Relaxed point defects in Fe5Co4 (I4/mmm)

Each is one defect in a periodic cell, named by the atoms that it adds and removes. Nearby atoms may have rearranged, and its site needn't be the most stable one. Unless it was free, the lattice is the bulk crystal's, which may come from another functional.

Ga in place of one Fe atom (Co32Fe39Ga, net moment 167.5 μB), relaxed in r2SCAN:
72
Lattice="8.5232 0 -5.6498 0 -8.5232 -5.6498 -8.5232 0 -5.6498" pbc="T T T"
Fe -2.809 -8.521 -14.126
Fe -0.001 -8.521 -14.118
Fe 2.823 -8.521 -14.136
Fe 0.004 -5.706 -14.122
Fe -4.243 -7.053 -12.732
Co -1.415 -7.102 -12.709
Co 1.426 -7.101 -12.709
Fe 4.263 -7.075 -12.709
Fe -1.443 -4.261 -12.71
Fe 1.449 -4.262 -12.713
Fe -8.509 -8.521 -11.298
Ga -5.711 -8.521 -11.298
Fe -2.825 -8.521 -11.298
Fe 0.001 -8.521 -11.298
Fe 2.817 -8.521 -11.298
Fe 5.712 -8.521 -11.298
Co -5.677 -5.689 -11.298
Co -2.832 -5.677 -11.298
Fe 0.007 -5.708 -11.298
Co 2.846 -5.678 -11.298
Co -2.836 -2.838 -11.298
Fe 0.001 -2.819 -11.298
Co -7.126 -7.077 -9.864
Fe -4.243 -7.054 -9.865
Co -1.415 -7.102 -9.887
Co 1.426 -7.101 -9.887
Fe 4.263 -7.075 -9.888
Co 7.104 -7.101 -9.887
Fe -4.256 -4.258 -9.887
Fe -1.443 -4.26 -9.887
Fe 1.449 -4.262 -9.884
Fe 4.268 -4.261 -9.887
Co -1.42 -1.418 -9.887
Co 1.398 -1.442 -9.863
Fe -2.809 -8.521 -8.471
Fe -0.001 -8.521 -8.478
Fe 2.822 -8.521 -8.461
Co -5.676 -5.677 -8.469
Co -2.834 -5.678 -8.47
Fe 0.004 -5.706 -8.475
Co 2.847 -5.677 -8.478
Co 5.689 -5.678 -8.477
Co -5.676 -2.843 -8.478
Co -2.834 -2.841 -8.477
Fe 0.004 -2.813 -8.472
Co 2.847 -2.843 -8.469
Co 5.689 -2.841 -8.47
Co -1.42 -7.101 -7.059
Co 1.398 -7.077 -7.083
Fe -4.256 -4.261 -7.06
Fe -1.442 -4.259 -7.06
Fe 1.449 -4.257 -7.063
Fe 4.268 -4.258 -7.06
Fe -4.243 -1.466 -7.082
Co -7.126 -1.442 -7.084
Co -1.415 -1.418 -7.06
Co 1.426 -1.419 -7.059
Fe 4.263 -1.444 -7.059
Co 7.103 -1.418 -7.059
Co -2.836 -5.681 -5.649
Fe 0 -5.701 -5.649
Co -5.678 -2.831 -5.649
Co -2.832 -2.842 -5.649
Fe 0.007 -2.811 -5.649
Co 2.845 -2.841 -5.649
Fe -1.443 -4.259 -4.238
Fe 1.449 -4.257 -4.234
Fe -4.243 -1.466 -4.216
Co -1.415 -1.418 -4.238
Co 1.426 -1.419 -4.238
Fe 4.263 -1.444 -4.238
Fe 0.004 -2.813 -2.825

Ga in place of one Co atom (Co31Fe40Ga, net moment 168.3 μB), relaxed in r2SCAN:
72
Lattice="8.5232 0 -5.6498 0 -8.5232 -5.6498 -8.5232 0 -5.6498" pbc="T T T"
Fe -0.003 -5.705 -14.12
Fe -4.233 -7.107 -12.739
Co -1.416 -7.103 -12.712
Co 1.421 -7.102 -12.71
Fe 4.263 -7.075 -12.709
Fe -1.443 -4.261 -12.712
Fe 1.448 -4.26 -12.709
Fe -5.701 -8.509 -11.3
Fe 0.002 -8.521 -11.3
Fe 5.709 -8.521 -11.3
Co -2.851 -5.681 -11.3
Fe -0.001 -5.708 -11.3
Co 2.841 -5.682 -11.3
Fe 0.002 -2.814 -11.3
Co -7.136 -7.136 -9.856
Fe -4.233 -7.107 -9.86
Co -1.416 -7.103 -9.887
Co 1.421 -7.102 -9.889
Fe 4.263 -7.075 -9.891
Co 7.101 -7.101 -9.887
Fe -1.443 -4.261 -9.887
Fe 1.448 -4.26 -9.891
Fe 4.263 -4.261 -9.89
Fe -4.238 -4.238 -9.865
Co -1.423 -1.423 -9.887
Co 1.422 -1.423 -9.887
Co -5.681 -5.681 -8.485
Co -2.834 -5.681 -8.471
Fe -0.003 -5.705 -8.48
Co 2.842 -5.681 -8.464
Co 5.689 -5.681 -8.479
Co -5.681 -2.834 -8.471
Co -2.837 -2.837 -8.473
Fe -0.002 -2.81 -8.478
Co 2.842 -2.834 -8.479
Co 5.686 -2.837 -8.477
Fe -2.81 -0.002 -8.478
Fe -0.003 -0.003 -8.47
Fe 2.818 -0.003 -8.47
Co -1.423 -7.101 -7.062
Co 1.387 -7.136 -7.093
Fe -4.261 -4.261 -7.06
Fe -1.448 -4.26 -7.06
Fe 1.416 -4.233 -7.089
Fe 4.285 -4.238 -7.084
Co -7.101 -1.423 -7.062
Fe -4.26 -1.448 -7.06
Co -1.421 -1.421 -7.06
Co 1.42 -1.416 -7.062
Fe 4.263 -1.443 -7.062
Co 7.1 -1.423 -7.062
Co -2.837 -5.681 -5.65
Fe 0.014 -5.701 -5.65
Ga 2.799 -5.725 -5.65
Co 2.842 -2.851 -5.65
Co -5.681 -2.837 -5.65
Co -2.841 -2.841 -5.65
Fe -0.004 -2.806 -5.65
Co 5.687 -2.836 -5.65
Fe -2.806 -0.004 -5.65
Fe 2.815 -0.001 -5.65
Fe 8.516 -0.008 -5.65
Fe -1.448 -4.26 -4.24
Fe 1.416 -4.233 -4.21
Fe -4.26 -1.448 -4.24
Co -1.421 -1.421 -4.239
Co 1.42 -1.416 -4.238
Fe 4.263 -1.443 -4.238
Fe -0.002 -2.81 -2.822
Fe -2.81 -0.002 -2.822
Fe -0.003 -0.003 -2.83
Fe 2.818 -0.003 -2.83
